Relaxed structures from a DFT study of Co(CO)3(NO) adsorbed on hydroxylated monoclinic HfO2(-111), with 2.3 terminal OH and 2.3 bridging OH per nm²

They can include metastable forms and reference structures, such as a clean host or a free molecule. Learned potentials proposed many of the starting structures, and made any amorphous part.

A slab (C3CoH12Hf36NO82), relaxed in r2SCAN+rVV10 with the first 45 atoms held:
135
Lattice="11.8704 0 0 -4.9449 11.0328 0 0 0 32" pbc="T T F"
H 5.751 0.775 5.004
H 0.148 4.439 5
H 6.411 8.122 5.001
O 6.536 0.742 5.556
O 0.933 4.409 5.553
O 7.196 8.091 5.554
H 7.313 2.317 5.789
H 1.708 5.995 5.787
H -3.897 9.674 5.787
O 7.827 3.063 6.194
O 2.221 6.74 6.193
O -3.384 10.418 6.194
O 10.59 0.437 6.717
O 4.985 4.115 6.717
O -0.62 7.793 6.717
O 4.18 0.523 6.891
O -1.425 4.201 6.891
O 4.84 7.878 6.891
O 1.743 1.992 7.309
Hf 9.5 2.307 7.263
O 8.008 5.67 7.308
Hf 3.895 5.984 7.263
O 2.403 9.348 7.307
Hf -1.71 9.662 7.263
Hf 6.26 0.164 7.485
O 8.253 0.694 7.528
Hf 3.756 2.563 7.468
Hf 0.655 3.841 7.484
O 2.648 4.372 7.528
Hf -1.849 6.241 7.467
Hf 6.92 7.519 7.484
O -2.957 8.05 7.527
Hf 4.416 9.918 7.467
Hf 0.508 0.409 7.787
Hf 6.774 4.087 7.787
Hf 1.168 7.764 7.787
O 5.817 2.115 8.188
O 0.213 5.793 8.187
O 6.478 9.47 8.187
O -0.555 2.245 8.378
O 5.71 5.923 8.378
O 0.104 9.6 8.378
O 8.502 3.201 8.729
O 2.897 6.879 8.728
O -2.708 10.556 8.728
O 3.707 2.762 9.429
O -1.906 6.442 9.434
O 4.358 10.13 9.437
O 6.622 0.149 9.795
O 1.008 3.841 9.793
O 7.271 7.5 9.792
O 0.201 0.301 9.946
O 6.468 3.975 9.937
O 0.866 7.655 9.945
Hf 5.506 1.968 10.29
Hf -0.122 5.657 10.288
Hf 6.147 9.346 10.306
Hf 5.993 5.954 10.545
O 4.227 0.41 10.597
Hf -0.275 2.288 10.578
O -1.388 4.093 10.6
O 4.882 7.769 10.605
Hf 0.392 9.642 10.578
O 9.632 1.686 10.703
O 4.005 5.364 10.666
Hf 2.909 7.194 10.739
O -1.577 9.02 10.682
Hf -2.688 10.832 10.739
Hf 8.511 3.496 10.758
Hf 8.372 0.116 11.006
Hf 2.767 3.793 10.956
Hf -2.856 7.465 10.983
O 1.791 1.786 11.312
O 8.021 5.469 11.353
O 2.422 9.158 11.358
O 7.243 1.955 11.514
O 1.617 5.641 11.533
O -3.967 9.304 11.497
O 4.563 3.003 11.828
O -1.06 6.64 11.861
O 5.2 10.341 11.864
O -0.229 2.617 12.601
O 5.948 6.186 12.582
O 0.369 9.925 12.61
O 8.811 3.55 12.949
O 3.206 7.195 12.883
O -2.369 10.87 12.915
O 2.437 3.682 13.043
O -3.205 7.33 13.062
O 3.081 11.008 13.102
Hf 1.517 1.647 13.413
Hf 7.724 5.368 13.509
Hf 2.112 9.054 13.508
Hf 2 5.63 13.68
O 6.257 8.734 13.747
O 5.608 1.395 13.787
Hf 7.604 1.926 13.818
Hf 4.514 3.22 13.782
Hf -1.12 6.904 13.816
Hf -3.613 9.272 13.787
O 0.264 0.089 13.923
O 0.036 5.085 13.939
Hf 5.146 10.558 13.861
O 6.507 3.78 14.012
Hf 5 7.162 14.046
O 0.914 7.447 13.973
Hf -1.295 3.505 14.132
Hf -0.615 10.846 14.145
O 9.695 1.562 14.318
O -1.539 8.879 14.352
O 3.281 1.716 14.483
O 3.967 5.255 14.457
O 3.901 8.973 14.549
O -2.359 5.379 14.562
O 0.621 2.66 15.03
O 6.662 6.391 15.102
O 1.103 10.059 15.12
H 7.186 7.133 15.508
H 1.625 10.784 15.545
O 7.379 1.35 15.744
O -3.886 8.673 15.708
O 1.806 5.358 15.938
C 0.066 2.469 16.217
H 8.163 1.341 16.3
O -0.981 3.181 16.345
H 1.027 4.881 16.254
H 2.595 4.964 16.328
H -3.104 8.669 16.267
O 5.543 10.54 16.328
O -1.735 10.874 16.407
C 11.38 0.074 16.817
N 2.28 0.469 16.828
Co 0.834 1.083 17.271
C 0.449 1.792 18.861
O 0.198 2.237 19.883

A slab (C3CoH12Hf36NO82), relaxed in r2SCAN+rVV10 with the first 45 atoms held:
135
Lattice="11.8704 0 0 -4.9449 11.0328 0 0 0 32" pbc="T T F"
H 5.751 0.775 5.004
H 0.148 4.439 5
H 6.411 8.122 5.001
O 6.536 0.742 5.556
O 0.933 4.409 5.553
O 7.196 8.091 5.554
H 7.313 2.317 5.789
H 1.708 5.995 5.787
H -3.897 9.674 5.787
O 7.827 3.063 6.194
O 2.221 6.74 6.193
O -3.384 10.418 6.194
O 10.59 0.437 6.717
O 4.985 4.115 6.717
O -0.62 7.793 6.717
O 4.18 0.523 6.891
O -1.425 4.201 6.891
O 4.84 7.878 6.891
O 1.743 1.992 7.309
Hf 9.5 2.307 7.263
O 8.008 5.67 7.308
Hf 3.895 5.984 7.263
O 2.403 9.348 7.307
Hf -1.71 9.662 7.263
Hf 6.26 0.164 7.485
O 8.253 0.694 7.528
Hf 3.756 2.563 7.468
Hf 0.655 3.841 7.484
O 2.648 4.372 7.528
Hf -1.849 6.241 7.467
Hf 6.92 7.519 7.484
O -2.957 8.05 7.527
Hf 4.416 9.918 7.467
Hf 0.508 0.409 7.787
Hf 6.774 4.087 7.787
Hf 1.168 7.764 7.787
O 5.817 2.115 8.188
O 0.213 5.793 8.187
O 6.478 9.47 8.187
O -0.555 2.245 8.378
O 5.71 5.923 8.378
O 0.104 9.6 8.378
O 8.502 3.201 8.729
O 2.897 6.879 8.728
O -2.708 10.556 8.728
O 3.697 2.765 9.432
O -1.905 6.448 9.439
O 4.361 10.12 9.433
O 6.613 0.146 9.783
O 1.006 3.83 9.789
O 7.278 7.503 9.794
O 0.204 0.296 9.938
O 6.471 3.981 9.94
O 0.866 7.653 9.94
Hf 5.492 1.976 10.292
Hf -0.119 5.661 10.304
Hf 6.156 9.33 10.295
Hf -0.268 2.278 10.544
Hf 0.392 9.631 10.543
O 4.223 0.412 10.613
O -1.381 4.092 10.618
Hf 5.998 5.959 10.562
O 4.885 7.768 10.608
O 9.626 1.683 10.675
O 4.021 5.359 10.682
O -1.584 9.034 10.682
Hf 8.509 3.498 10.752
Hf 2.913 7.173 10.751
Hf -2.7 10.847 10.752
Hf 8.363 0.122 10.977
Hf 2.755 3.792 10.979
Hf -2.844 7.47 11.002
O 1.767 1.791 11.35
O 8.032 5.474 11.363
O 2.434 9.148 11.35
O 7.234 1.954 11.495
O 1.635 5.631 11.511
O -3.975 9.303 11.514
O 4.548 3.002 11.838
O 5.214 10.359 11.844
O -1.055 6.674 11.87
O -0.279 2.537 12.576
O 5.982 6.234 12.597
O 0.386 9.899 12.57
O 8.803 3.515 12.913
O 3.22 7.21 12.932
O -2.411 10.884 12.919
O 2.414 3.647 13.072
O -3.175 7.337 13.102
O 3.086 11.028 13.066
Hf 1.47 1.681 13.509
Hf 7.73 5.357 13.512
Hf 2.135 9.043 13.494
O 5.6 1.387 13.737
Hf 7.59 1.928 13.795
Hf 4.495 3.205 13.798
O -0.002 5.074 13.776
Hf 1.995 5.6 13.774
O 6.251 8.749 13.781
Hf -3.621 9.282 13.813
Hf 5.154 10.578 13.804
Hf -1.113 6.886 13.853
O 0.243 0.097 14.008
Hf -1.262 3.468 14.036
O 6.507 3.766 14
O 0.922 7.452 13.979
Hf -0.602 10.825 14.026
Hf 5.004 7.149 14.095
O 9.662 1.573 14.415
O 4.062 5.212 14.365
O -1.543 8.94 14.4
O 3.263 1.664 14.573
O -2.351 5.318 14.565
O 3.912 9.063 14.556
O 0.418 2.712 15.102
O 6.709 6.375 15.106
O 1.074 10.069 15.101
H 0.937 3.463 15.491
H 7.222 7.119 15.516
H 1.595 10.833 15.475
O 7.306 1.32 15.725
O 1.754 5.013 15.729
O -3.879 8.685 15.745
H 2.596 4.872 16.173
H 8.106 1.283 16.256
H -3.073 8.633 16.265
O -0.546 6.946 16.396
O 4.11 7.137 16.553
C 0.364 7.297 17
C 3.155 7.446 17.117
Co 1.697 7.944 17.974
N 1.564 9.56 18.23
O 1.459 10.696 18.343
C 1.692 6.865 19.403
O 1.688 6.185 20.317

A slab (C3CoH12Hf36NO82), relaxed in r2SCAN+rVV10 with the first 45 atoms held:
135
Lattice="11.8704 0 0 -4.9449 11.0328 0 0 0 32" pbc="T T F"
H 5.751 0.775 5.004
H 0.148 4.439 5
H 6.411 8.122 5.001
O 6.536 0.742 5.556
O 0.933 4.409 5.553
O 7.196 8.091 5.554
H 7.313 2.317 5.789
H 1.708 5.995 5.787
H -3.897 9.674 5.787
O 7.827 3.063 6.194
O 2.221 6.74 6.193
O -3.384 10.418 6.194
O 10.59 0.437 6.717
O 4.985 4.115 6.717
O -0.62 7.793 6.717
O 4.18 0.523 6.891
O -1.425 4.201 6.891
O 4.84 7.878 6.891
O 1.743 1.992 7.309
Hf 9.5 2.307 7.263
O 8.008 5.67 7.308
Hf 3.895 5.984 7.263
O 2.403 9.348 7.307
Hf -1.71 9.662 7.263
Hf 6.26 0.164 7.485
O 8.253 0.694 7.528
Hf 3.756 2.563 7.468
Hf 0.655 3.841 7.484
O 2.648 4.372 7.528
Hf -1.849 6.241 7.467
Hf 6.92 7.519 7.484
O -2.957 8.05 7.527
Hf 4.416 9.918 7.467
Hf 0.508 0.409 7.787
Hf 6.774 4.087 7.787
Hf 1.168 7.764 7.787
O 5.817 2.115 8.188
O 0.213 5.793 8.187
O 6.478 9.47 8.187
O -0.555 2.245 8.378
O 5.71 5.923 8.378
O 0.104 9.6 8.378
O 8.502 3.201 8.729
O 2.897 6.879 8.728
O -2.708 10.556 8.728
O 3.697 2.765 9.432
O -1.905 6.448 9.439
O 4.361 10.12 9.433
O 6.613 0.146 9.783
O 1.006 3.83 9.789
O 7.278 7.503 9.794
O 0.204 0.296 9.938
O 6.47 3.981 9.94
O 0.865 7.653 9.94
Hf 5.491 1.975 10.292
Hf -0.12 5.661 10.304
Hf 6.155 9.33 10.295
Hf -0.268 2.277 10.544
Hf 0.391 9.63 10.543
O 4.223 0.412 10.613
O -1.381 4.092 10.618
Hf 5.997 5.959 10.562
O 4.885 7.768 10.608
O 9.626 1.682 10.674
O 4.02 5.358 10.682
O -1.584 9.034 10.682
Hf 8.509 3.498 10.752
Hf 2.913 7.173 10.751
Hf -2.701 10.847 10.752
Hf 8.363 0.121 10.977
Hf 2.754 3.792 10.979
Hf -2.844 7.47 11.002
O 1.766 1.791 11.349
O 8.031 5.473 11.363
O 2.433 9.148 11.35
O 7.234 1.953 11.495
O 1.634 5.631 11.511
O -3.975 9.303 11.514
O 4.547 3.002 11.838
O 5.214 10.359 11.844
O -1.056 6.674 11.87
O -0.28 2.537 12.576
O 5.981 6.234 12.597
O 0.385 9.898 12.57
O 8.802 3.514 12.913
O 3.219 7.209 12.932
O -2.412 10.884 12.919
O 2.413 3.646 13.072
O -3.176 7.337 13.102
O 3.085 11.027 13.066
Hf 1.469 1.681 13.508
Hf 7.729 5.357 13.512
Hf 2.134 9.043 13.494
O 5.599 1.387 13.736
Hf 7.59 1.928 13.795
Hf 4.494 3.204 13.798
O -0.003 5.073 13.775
Hf 1.994 5.6 13.773
O 6.25 8.748 13.78
Hf -3.622 9.282 13.813
Hf 5.154 10.578 13.803
Hf -1.113 6.885 13.853
O 0.243 0.096 14.008
Hf -1.263 3.468 14.036
O 6.506 3.766 14
O 0.921 7.452 13.98
Hf -0.603 10.825 14.026
Hf 5.003 7.149 14.095
O 9.661 1.572 14.415
O 4.061 5.211 14.365
O -1.544 8.94 14.4
O 3.262 1.663 14.573
O -2.352 5.317 14.564
O 3.912 9.062 14.557
O 0.417 2.712 15.101
O 6.707 6.375 15.106
O 1.073 10.069 15.102
H 0.937 3.462 15.49
H 7.221 7.119 15.516
H 1.594 10.832 15.475
O 7.305 1.319 15.725
O 1.753 5.011 15.729
O -3.88 8.684 15.745
H 2.595 4.871 16.171
H 8.105 1.282 16.256
H -3.074 8.632 16.265
O -0.555 6.941 16.392
O 4.1 7.137 16.554
C 0.354 7.292 16.999
C 3.144 7.443 17.118
Co 1.685 7.936 17.977
N 1.559 9.551 18.242
O 1.466 10.688 18.358
C 1.675 6.845 19.396
O 1.666 6.155 20.303

A slab (C3CoH12Hf36NO82), relaxed in r2SCAN+rVV10 with the first 45 atoms held:
135
Lattice="11.8704 0 0 -4.9449 11.0328 0 0 0 32" pbc="T T F"
H 5.751 0.775 5.004
H 0.148 4.439 5
H 6.411 8.122 5.001
O 6.536 0.742 5.556
O 0.933 4.409 5.553
O 7.196 8.091 5.554
H 7.313 2.317 5.789
H 1.708 5.995 5.787
H -3.897 9.674 5.787
O 7.827 3.063 6.194
O 2.221 6.74 6.193
O -3.384 10.418 6.194
O 10.59 0.437 6.717
O 4.985 4.115 6.717
O -0.62 7.793 6.717
O 4.18 0.523 6.891
O -1.425 4.201 6.891
O 4.84 7.878 6.891
O 1.743 1.992 7.309
Hf 9.5 2.307 7.263
O 8.008 5.67 7.308
Hf 3.895 5.984 7.263
O 2.403 9.348 7.307
Hf -1.71 9.662 7.263
Hf 6.26 0.164 7.485
O 8.253 0.694 7.528
Hf 3.756 2.563 7.468
Hf 0.655 3.841 7.484
O 2.648 4.372 7.528
Hf -1.849 6.241 7.467
Hf 6.92 7.519 7.484
O -2.957 8.05 7.527
Hf 4.416 9.918 7.467
Hf 0.508 0.409 7.787
Hf 6.774 4.087 7.787
Hf 1.168 7.764 7.787
O 5.817 2.115 8.188
O 0.213 5.793 8.187
O 6.478 9.47 8.187
O -0.555 2.245 8.378
O 5.71 5.923 8.378
O 0.104 9.6 8.378
O 8.502 3.201 8.729
O 2.897 6.879 8.728
O -2.708 10.556 8.728
O 3.709 2.786 9.425
O -1.911 6.454 9.436
O 4.374 10.136 9.443
O 6.625 0.14 9.8
O 1.006 3.843 9.772
O 7.287 7.524 9.808
O 0.199 0.29 9.95
O 6.471 3.98 9.939
O 0.862 7.663 9.947
Hf 5.5 1.974 10.289
Hf -0.115 5.656 10.282
Hf 6.156 9.336 10.299
Hf -0.271 2.287 10.543
Hf 5.997 5.966 10.543
O 4.222 0.415 10.553
O -1.39 4.084 10.582
O 4.879 7.77 10.563
Hf 0.378 9.643 10.595
O 9.637 1.656 10.716
O 4.034 5.374 10.706
O -1.599 9.034 10.693
Hf -2.69 10.871 10.733
Hf 8.514 3.477 10.758
Hf 2.901 7.188 10.757
Hf 8.355 0.1 11.005
Hf 2.759 3.815 10.959
Hf -2.847 7.469 11.014
O 1.767 1.829 11.3
O 8.026 5.453 11.357
O 2.419 9.155 11.373
O 7.232 1.942 11.509
O 1.624 5.643 11.5
O -3.97 9.323 11.578
O 4.547 2.988 11.828
O -1.074 6.635 11.845
O 5.193 10.243 11.899
O -0.263 2.604 12.567
O 6.026 6.355 12.576
O 0.372 9.937 12.62
O -2.323 10.958 12.826
O 8.828 3.498 12.93
O 3.217 7.216 12.917
O 2.447 3.7 13.044
O -3.224 7.327 13.113
O 3.093 11.025 13.105
Hf 1.509 1.726 13.445
Hf 7.757 5.35 13.486
Hf 2.093 9.058 13.519
Hf -3.513 9.393 13.744
O 0.245 0.146 13.789
O 5.574 1.394 13.818
Hf 7.569 1.912 13.819
Hf 4.511 3.233 13.783
O 0.018 5.039 13.818
Hf 2.006 5.614 13.801
Hf -1.104 6.84 13.801
Hf 5.183 10.579 13.845
O 6.511 3.779 13.937
O 0.92 7.432 14.013
Hf -1.245 3.438 14.081
Hf 5.018 7.17 14.063
O -1.502 8.802 14.179
O 6.418 8.809 14.206
Hf -0.707 10.842 14.187
O 9.692 1.541 14.44
O 4.086 5.296 14.406
O 3.94 9.012 14.541
O 3.262 1.777 14.555
O -2.364 5.318 14.565
O 0.483 2.638 15.076
O 6.642 6.249 15.135
O 1.051 10.059 15.144
O -2.576 10.469 15.428
H 1 3.378 15.485
H 1.568 10.797 15.549
O 1.777 4.957 15.733
H 7.16 6.853 15.677
H 1.943 0.2 15.835
O 7.334 1.377 15.765
H 2.61 4.911 16.213
H 8.148 1.338 16.274
O -3.337 8.001 16.69
O -1.151 4.063 16.858
N -2.296 7.624 17.029
C -0.991 5.165 17.131
O 1.816 7.753 17.058
C 0.74 7.412 17.196
Co -0.948 6.877 17.57
C -0.804 6.823 19.344
O -0.743 6.777 20.482
